Relaxed structures: Pnnm RuP2(101) on P63/mmc CuAlO2(10-10)

2 cells of RuP2(101) on 2 of CuAlO2(10-10), with [10-1] along [1-210]; the film is strained by −3.4% and −4.1% in the plane and +1.0% along its normal. The learned potential PET-MAD placed the film on the substrate, for up to three pairs of terminations. DFT then relaxed up to 6 Å on each side of the interface, with the rest of the substrate held and the rest of the film rigid, and the same atoms of each slab alone.

The interface (32 Al, 32 Cu, 64 O, 72 P and 36 Ru atoms), relaxed in r2SCAN+rVV10:
236
Lattice="5.667 0 0 0 11.297 0 0 0 56" pbc="T T F"
O 0 0.961 7.192
O 2.833 0.961 7.192
Cu 0 2.819 7.163
Cu 2.834 2.819 7.163
O 2.831 4.678 7.194
O 5.665 4.678 7.194
Al 1.416 0.203 8.011
Al 4.25 0.203 8.011
Al 1.415 5.437 8.01
Al 4.249 5.437 8.01
O 2.831 6.596 8.72
O 5.665 6.596 8.72
O 2.833 10.343 8.723
O 5.666 10.343 8.723
Cu 2.831 8.469 8.821
Cu 5.665 8.469 8.821
O 1.417 0.965 9.698
O 4.251 0.965 9.698
Cu 1.416 2.822 9.696
Cu 4.249 2.822 9.696
O 1.416 4.679 9.699
O 4.249 4.679 9.699
Al 2.833 5.67 10.457
Al 5.666 5.67 10.457
Al 0 11.273 10.457
Al 2.833 11.273 10.457
O 1.416 6.624 11.27
O 4.25 6.624 11.27
Cu 1.418 8.472 11.262
Cu 4.251 8.472 11.262
O 1.417 10.319 11.271
O 4.251 10.319 11.271
O 0 0.956 12.102
O 2.834 0.956 12.102
Cu 0.001 2.824 12.099
Cu 2.834 2.824 12.099
O 2.833 4.691 12.102
O 5.666 4.691 12.102
Al 1.417 0 12.919
Al 4.25 0 12.919
Al 1.417 5.649 12.919
Al 4.25 5.649 12.919
O 0 6.611 13.737
O 2.834 6.611 13.737
Cu 0 8.473 13.737
Cu 2.834 8.473 13.737
O 0 10.334 13.737
O 2.834 10.334 13.737
O 1.417 0.963 14.555
O 4.25 0.963 14.555
Cu 1.417 2.824 14.555
Cu 4.25 2.824 14.555
O 1.417 4.686 14.555
O 4.25 4.686 14.555
Al 0 0 15.373
Al 2.834 0 15.373
Al 0 5.649 15.373
Al 2.834 5.649 15.373
O 1.417 6.611 16.191
O 4.25 6.611 16.191
Cu 1.417 8.473 16.191
Cu 4.25 8.473 16.191
O 1.417 10.334 16.191
O 4.25 10.334 16.191
O 0 0.963 17.009
O 2.834 0.963 17.009
Cu 0 2.824 17.009
Cu 2.834 2.824 17.009
O 0 4.686 17.009
O 2.834 4.686 17.009
Al 1.417 0 17.827
Al 4.25 0 17.827
Al 1.417 5.649 17.827
Al 4.25 5.649 17.827
O 0 6.611 18.645
O 2.834 6.611 18.645
Cu 0 8.473 18.645
Cu 2.834 8.473 18.645
O 0 10.334 18.645
O 2.834 10.334 18.645
O 1.417 0.963 19.463
O 4.25 0.963 19.463
Cu 1.417 2.824 19.463
Cu 4.25 2.824 19.463
O 1.417 4.686 19.463
O 4.25 4.686 19.463
Al 0 0 20.281
Al 2.834 0 20.281
Al 0 5.649 20.281
Al 2.834 5.649 20.281
O 1.425 6.601 21.119
O 4.256 6.607 21.113
Cu 1.416 8.47 21.103
Cu 4.251 8.475 21.097
O 1.409 10.333 21.093
O 4.247 10.338 21.094
Cu 0 2.823 21.84
Cu 2.834 2.819 21.842
O 2.817 0.98 21.908
O 5.657 0.985 21.908
O 0.005 4.666 21.928
O 2.854 4.663 21.928
Al 1.395 0.044 22.736
Al 4.236 0.054 22.738
Al 1.438 5.584 22.748
Al 4.267 5.598 22.75
O 0.015 6.595 23.539
Cu 0.002 8.474 23.491
Cu 2.834 8.451 23.485
O 2.814 10.319 23.472
O 5.644 10.344 23.504
O 2.873 6.577 23.567
O 1.397 0.982 24.424
O 4.202 0.962 24.411
O 1.438 4.643 24.4
O 4.286 4.645 24.537
Al 0.067 5.669 25.145
Al 2.805 11.182 25.113
Al 2.853 5.637 25.191
Al 5.627 11.252 25.176
Cu 1.5 2.752 25.3
Cu 4.249 2.808 25.548
Cu 4.243 8.518 25.677
Cu 1.408 8.45 25.864
O 1.387 10.315 25.854
O 1.467 6.509 25.994
O 4.354 6.606 26.047
O 4.212 10.352 25.98
P 1.92 3.256 27.421
P 4.783 1.714 27.471
P 4.693 7.319 27.758
P 1.943 8.857 28.055
Ru 1.192 1.106 28.235
Ru 4.003 3.846 28.194
Ru 1.197 6.753 28.25
Ru 4.064 9.546 28.193
P 3.356 0.414 28.508
P 0.492 4.559 28.456
P 3.3 5.913 28.65
P 0.5 10.348 28.65
P 0.51 1.773 30.245
P 3.335 3.197 30.234
P 0.466 7.405 30.299
P 3.323 8.831 30.284
Ru 2.668 1.071 30.718
Ru 5.497 3.89 30.705
Ru 2.631 6.705 30.732
Ru 5.456 9.544 30.727
P 4.795 0.371 31.159
P 1.955 4.588 31.158
P 4.775 5.982 31.175
P 1.949 10.268 31.174
P 1.872 1.768 32.829
P 4.699 3.195 32.828
P 1.872 7.416 32.829
P 4.699 8.844 32.828
Ru 4.013 1.067 33.27
Ru 1.175 3.894 33.269
Ru 4.013 6.716 33.27
Ru 1.175 9.543 33.269
P 0.491 0.375 33.708
P 3.321 4.587 33.71
P 0.491 6.024 33.708
P 3.321 10.236 33.71
P 3.246 1.768 35.369
P 0.406 3.195 35.367
P 3.246 7.416 35.369
P 0.406 8.844 35.367
Ru 5.388 1.067 35.809
Ru 2.55 3.894 35.808
Ru 5.388 6.716 35.809
Ru 2.55 9.543 35.808
P 1.866 0.375 36.247
P 4.696 4.587 36.249
P 1.866 6.024 36.247
P 4.696 10.236 36.249
P 4.621 1.768 37.908
P 1.781 3.195 37.906
P 4.621 7.416 37.908
P 1.781 8.844 37.906
Ru 1.095 1.067 38.348
Ru 3.925 3.894 38.347
Ru 1.095 6.716 38.348
Ru 3.925 9.543 38.347
P 3.241 0.375 38.786
P 0.403 4.587 38.788
P 3.241 6.024 38.786
P 0.403 10.236 38.788
P 0.329 1.768 40.447
P 3.156 3.195 40.445
P 0.329 7.416 40.447
P 3.156 8.844 40.445
Ru 2.47 1.067 40.888
Ru 5.3 3.894 40.886
Ru 2.47 6.716 40.888
Ru 5.3 9.543 40.886
P 4.615 0.375 41.326
P 1.778 4.587 41.327
P 4.615 6.024 41.326
P 1.778 10.236 41.327
P 1.704 1.768 42.986
P 4.531 3.195 42.984
P 1.704 7.416 42.986
P 4.531 8.844 42.984
Ru 3.845 1.067 43.427
Ru 1.007 3.894 43.425
Ru 3.845 6.716 43.427
Ru 1.007 9.543 43.425
P 0.323 0.375 43.865
P 3.153 4.587 43.867
P 0.323 6.024 43.865
P 3.153 10.236 43.867
P 3.101 1.775 45.525
P 0.263 3.186 45.524
P 3.101 7.423 45.525
P 0.263 8.835 45.524
Ru 5.231 1.073 45.931
Ru 2.395 3.889 45.931
Ru 5.231 6.721 45.931
Ru 2.395 9.538 45.931
P 1.71 0.366 46.387
P 4.542 4.597 46.387
P 1.71 6.014 46.387
P 4.542 10.245 46.387
P 4.556 1.795 48.243
P 1.72 3.169 48.24
P 4.556 7.443 48.243
P 1.72 8.818 48.24
Ru 1.012 1.02 48.382
Ru 3.843 3.945 48.378
Ru 1.012 6.668 48.382
Ru 3.843 9.593 48.378
P 3.099 0.356 48.914
P 0.265 4.609 48.905
P 3.099 6.005 48.914
P 0.265 10.257 48.905

The strained slab of Pnnm RuP2(101) alone (72 P and 36 Ru atoms), relaxed in r2SCAN+rVV10:
108
Lattice="5.667 0 0 0 11.297 0 0 0 34.56" pbc="T T F"
P 4.72 1.785 6.644
P 1.886 3.198 6.645
P 4.72 7.434 6.644
P 1.886 8.847 6.645
Ru 1.134 1.112 7.143
Ru 3.967 3.871 7.144
Ru 1.134 6.761 7.143
Ru 3.967 9.52 7.143
P 3.312 0.382 7.458
P 0.478 4.602 7.459
P 3.312 6.03 7.457
P 0.478 10.25 7.458
P 0.494 1.777 9.184
P 3.327 3.206 9.184
P 0.494 7.425 9.184
P 3.327 8.855 9.184
Ru 2.652 1.078 9.669
Ru 5.484 3.904 9.669
Ru 2.652 6.726 9.669
Ru 5.484 9.553 9.669
P 4.792 0.367 10.098
P 1.957 4.616 10.099
P 4.792 6.015 10.098
P 1.957 10.264 10.099
P 1.876 1.777 11.764
P 4.703 3.204 11.762
P 1.876 7.426 11.764
P 4.703 8.853 11.762
Ru 4.017 1.077 12.204
Ru 1.179 3.904 12.203
Ru 4.017 6.725 12.204
Ru 1.179 9.552 12.203
P 0.495 0.385 12.642
P 3.325 4.597 12.644
P 0.495 6.033 12.642
P 3.325 10.245 12.644
P 3.25 1.777 14.303
P 0.41 3.204 14.301
P 3.25 7.426 14.303
P 0.41 8.853 14.301
Ru 5.392 1.077 14.743
Ru 2.554 3.904 14.742
Ru 5.392 6.725 14.743
Ru 2.554 9.552 14.742
P 1.87 0.385 15.181
P 4.7 4.597 15.183
P 1.87 6.033 15.181
P 4.7 10.245 15.183
P 4.625 1.777 16.842
P 1.785 3.204 16.84
P 4.625 7.426 16.842
P 1.785 8.853 16.84
Ru 1.099 1.077 17.282
Ru 3.929 3.904 17.281
Ru 1.099 6.725 17.282
Ru 3.929 9.552 17.281
P 3.245 0.385 17.721
P 0.407 4.597 17.722
P 3.245 6.033 17.721
P 0.407 10.245 17.722
P 0.333 1.777 19.381
P 3.16 3.204 19.379
P 0.333 7.426 19.381
P 3.16 8.853 19.379
Ru 2.474 1.077 19.822
Ru 5.304 3.904 19.82
Ru 2.474 6.725 19.822
Ru 5.304 9.552 19.82
P 4.619 0.385 20.26
P 1.782 4.597 20.261
P 4.619 6.033 20.26
P 1.782 10.245 20.261
P 1.708 1.777 21.92
P 4.535 3.204 21.919
P 1.708 7.426 21.92
P 4.535 8.853 21.919
Ru 3.849 1.077 22.361
Ru 1.011 3.904 22.36
Ru 3.849 6.725 22.361
Ru 1.011 9.552 22.36
P 0.327 0.385 22.799
P 3.157 4.597 22.801
P 0.327 6.033 22.799
P 3.157 10.245 22.801
P 3.105 1.784 24.459
P 0.267 3.196 24.458
P 3.105 7.433 24.459
P 0.267 8.844 24.458
Ru 5.235 1.082 24.865
Ru 2.399 3.899 24.866
Ru 5.235 6.731 24.865
Ru 2.399 9.547 24.866
P 1.714 0.375 25.321
P 4.546 4.606 25.321
P 1.714 6.024 25.321
P 4.546 10.255 25.321
P 4.56 1.804 27.177
P 1.724 3.179 27.174
P 4.56 7.453 27.177
P 1.724 8.827 27.174
Ru 1.016 1.029 27.316
Ru 3.847 3.954 27.312
Ru 1.016 6.678 27.316
Ru 3.847 9.603 27.312
P 3.103 0.366 27.848
P 0.269 4.618 27.839
P 3.103 6.014 27.848
P 0.269 10.267 27.839
